Relaxed structures: Fm-3m GeTe(110) on R-3m CaCN2(01-12)

3 cells of GeTe(110) on 4 of CaCN2(01-12), with [1-1-2] along [2-1-10]; the film is strained by +4.5% and +0.7% in the plane and −1.6% along its normal. The learned potential PET-MAD placed the film on the substrate, for up to three pairs of terminations. DFT then relaxed up to 6 Å on each side of the interface, with the rest of the substrate held and the rest of the film rigid, and the same atoms of each slab alone.

The interface (28 C, 28 Ca, 33 Ge, 56 N and 33 Te atoms), relaxed in r2SCAN+rVV10:
178
Lattice="7.3338 0 0 0 10.7578 0 0 0 56" pbc="T T F"
N 1.835 1.681 7.113
N 5.502 1.681 7.113
N 1.835 7.06 7.113
N 5.502 7.06 7.113
C 1.836 0.521 7.477
C 5.503 0.521 7.477
C 1.836 5.9 7.477
C 5.503 5.9 7.477
Ca 0.003 3.148 7.555
Ca 3.67 3.148 7.555
Ca 0.003 8.527 7.555
Ca 3.67 8.527 7.555
N 1.837 4.724 7.868
N 5.503 4.724 7.868
N 1.837 10.103 7.868
N 5.503 10.103 7.868
N 0 2.965 9.955
N 3.667 2.965 9.955
N 0 8.344 9.955
N 3.667 8.344 9.955
C 0 1.831 10.415
C 3.667 1.831 10.415
Ca 1.835 4.524 10.374
Ca 5.502 4.524 10.374
C 0 7.21 10.415
C 3.667 7.21 10.415
Ca 1.835 9.903 10.374
Ca 5.502 9.903 10.374
N 0.001 0.696 10.877
N 3.667 0.696 10.877
N 0.001 6.075 10.877
N 3.667 6.075 10.877
N 1.833 4.2 12.835
N 5.5 4.2 12.835
N 1.833 9.578 12.835
N 5.5 9.578 12.835
Ca 0 0.379 13.319
Ca 3.667 0.379 13.319
C 1.833 3.069 13.319
C 5.5 3.069 13.319
Ca 0 5.758 13.319
Ca 3.667 5.758 13.319
C 1.833 8.448 13.319
C 5.5 8.448 13.319
N 1.833 1.938 13.803
N 5.5 1.938 13.803
N 1.833 7.317 13.803
N 5.5 7.317 13.803
N 0 0.071 15.754
N 3.667 0.071 15.754
N 0 5.449 15.754
N 3.667 5.449 15.754
Ca 1.833 1.629 16.238
Ca 5.5 1.629 16.238
C 0 4.319 16.238
C 3.667 4.319 16.238
Ca 1.833 7.008 16.238
Ca 5.5 7.008 16.238
C 0 9.697 16.238
C 3.667 9.697 16.238
N 0 3.188 16.723
N 3.667 3.188 16.723
N 0 8.567 16.723
N 3.667 8.567 16.723
N 1.833 1.321 18.673
N 5.5 1.321 18.673
N 1.833 6.699 18.673
N 5.5 6.699 18.673
C 1.833 0.19 19.158
C 5.5 0.19 19.158
Ca 0 2.879 19.158
Ca 3.667 2.879 19.158
C 1.833 5.568 19.158
C 5.5 5.568 19.158
Ca 0 8.258 19.158
Ca 3.667 8.258 19.158
N 1.833 4.438 19.642
N 5.5 4.438 19.642
N 1.833 9.817 19.642
N 5.5 9.817 19.642
N 3.683 2.593 21.602
N 7.329 2.575 21.604
N 3.648 7.96 21.584
N 7.325 7.957 21.595
C 3.664 1.444 22.035
C 7.322 1.426 22.038
C 3.644 6.823 22.046
Ca 1.832 4.124 22.084
Ca 5.515 4.159 22.087
C 0.02 6.826 22.073
Ca 1.821 9.512 22.06
Ca 5.481 9.511 22.062
N 3.647 0.298 22.472
N 7.315 0.279 22.47
N 3.637 5.689 22.512
N 0.05 5.698 22.554
N 5.517 3.964 24.541
N 5.42 9.413 24.512
N 1.834 4.022 24.567
N 1.834 9.157 24.572
C 1.796 2.796 24.719
C 5.474 8.2 24.739
Ca 7.284 0.107 24.914
Ca 3.659 0.198 24.898
N 1.764 1.59 24.86
C 5.514 2.787 24.914
Ca 3.709 5.482 24.927
N 5.528 7.005 24.938
Ca 7.31 5.491 24.995
C 1.849 8.103 25.168
N 5.509 1.621 25.264
N 1.88 7.023 25.805
Ge 2.397 7.493 27.822
Te 4.635 5.871 28.022
Te 7.248 9.651 28.011
Te 2.367 2.414 28.065
Ge 0.102 3.865 28.061
Ge 5.007 0.389 28.183
Te 0.99 5.914 29.732
Ge 5.994 7.577 29.816
Ge 1.28 0.511 29.9
Te 5.987 2.404 29.926
Ge 3.618 4.033 29.914
Te 3.604 9.67 30.042
Ge 4.872 0.325 32.148
Te 4.731 6.081 32.142
Te 7.176 9.603 32.147
Te 2.265 2.442 32.204
Ge 7.33 3.953 32.245
Ge 2.464 7.615 32.23
Ge 1.05 0.638 34.165
Te 5.94 2.431 34.165
Ge 3.495 4.224 34.165
Te 1.05 6.017 34.165
Ge 5.94 7.81 34.165
Te 3.495 9.603 34.165
Ge 4.717 0.638 36.233
Te 2.273 2.431 36.233
Ge 7.162 4.224 36.233
Te 4.717 6.017 36.233
Ge 2.273 7.81 36.233
Te 7.162 9.603 36.233
Ge 1.05 0.638 38.301
Te 5.94 2.431 38.301
Ge 3.495 4.224 38.301
Te 1.05 6.017 38.301
Ge 5.94 7.81 38.301
Te 3.495 9.603 38.301
Ge 4.717 0.638 40.37
Te 2.273 2.431 40.37
Ge 7.162 4.224 40.37
Te 4.717 6.017 40.37
Ge 2.273 7.81 40.37
Te 7.162 9.603 40.37
Ge 1.05 0.638 42.438
Te 5.94 2.431 42.438
Ge 3.495 4.224 42.438
Te 1.05 6.017 42.438
Ge 5.94 7.81 42.438
Te 3.495 9.603 42.438
Ge 4.554 0.831 44.378
Te 2.323 2.367 44.446
Ge 6.998 4.417 44.378
Te 4.768 5.953 44.446
Ge 2.109 8.003 44.378
Te 7.212 9.539 44.446
Te 5.992 2.372 46.715
Te 1.103 5.958 46.715
Te 3.547 9.544 46.715
Ge 0.973 0.714 46.905
Ge 3.418 4.3 46.905
Ge 5.863 7.886 46.905
Ge 4.548 0.761 48.506
Ge 6.992 4.347 48.506
Ge 2.103 7.933 48.506
Te 2.344 2.35 48.746
Te 4.788 5.936 48.746
Te 7.233 9.522 48.746

The strained slab of Fm-3m GeTe(110) alone (33 Ge and 33 Te atoms), relaxed in r2SCAN+rVV10:
66
Lattice="7.3338 0 0 0 10.7578 0 0 0 34.56" pbc="T T F"
Te 2.356 2.293 6.91
Te 4.801 5.88 6.91
Te 7.246 9.465 6.91
Ge 4.539 0.732 7.117
Ge 6.982 4.317 7.119
Ge 2.094 7.903 7.118
Ge 0.996 0.652 8.738
Ge 3.441 4.239 8.737
Ge 5.885 7.825 8.737
Te 6.003 2.314 8.916
Te 1.114 5.9 8.915
Te 3.559 9.487 8.914
Te 2.333 2.307 11.123
Te 4.777 5.893 11.123
Te 7.224 9.479 11.122
Ge 4.573 0.795 11.206
Ge 7.017 4.381 11.206
Ge 2.13 7.968 11.205
Ge 1.084 0.577 13.141
Te 5.973 2.37 13.141
Ge 3.529 4.163 13.141
Te 1.084 5.956 13.141
Ge 5.973 7.749 13.141
Te 3.529 9.542 13.141
Ge 4.751 0.577 15.21
Te 2.307 2.37 15.21
Ge 7.196 4.163 15.21
Te 4.751 5.956 15.21
Ge 2.307 7.749 15.21
Te 7.196 9.542 15.21
Ge 1.084 0.577 17.278
Te 5.973 2.37 17.278
Ge 3.529 4.163 17.278
Te 1.084 5.956 17.278
Ge 5.973 7.749 17.278
Te 3.529 9.542 17.278
Ge 4.751 0.577 19.347
Te 2.307 2.37 19.347
Ge 7.196 4.163 19.347
Te 4.751 5.956 19.347
Ge 2.307 7.749 19.347
Te 7.196 9.542 19.347
Ge 1.084 0.577 21.415
Te 5.973 2.37 21.415
Ge 3.529 4.163 21.415
Te 1.084 5.956 21.415
Ge 5.973 7.749 21.415
Te 3.529 9.542 21.415
Ge 4.588 0.77 23.355
Te 2.357 2.307 23.423
Ge 7.032 4.356 23.355
Te 4.802 5.893 23.423
Ge 2.143 7.942 23.355
Te 7.246 9.478 23.423
Te 6.026 2.311 25.692
Te 1.137 5.897 25.692
Te 3.581 9.483 25.692
Ge 1.007 0.653 25.882
Ge 3.452 4.239 25.882
Ge 5.896 7.825 25.882
Ge 4.582 0.7 27.482
Ge 7.026 4.286 27.482
Ge 2.137 7.872 27.482
Te 2.377 2.289 27.723
Te 4.822 5.875 27.723
Te 7.267 9.461 27.723
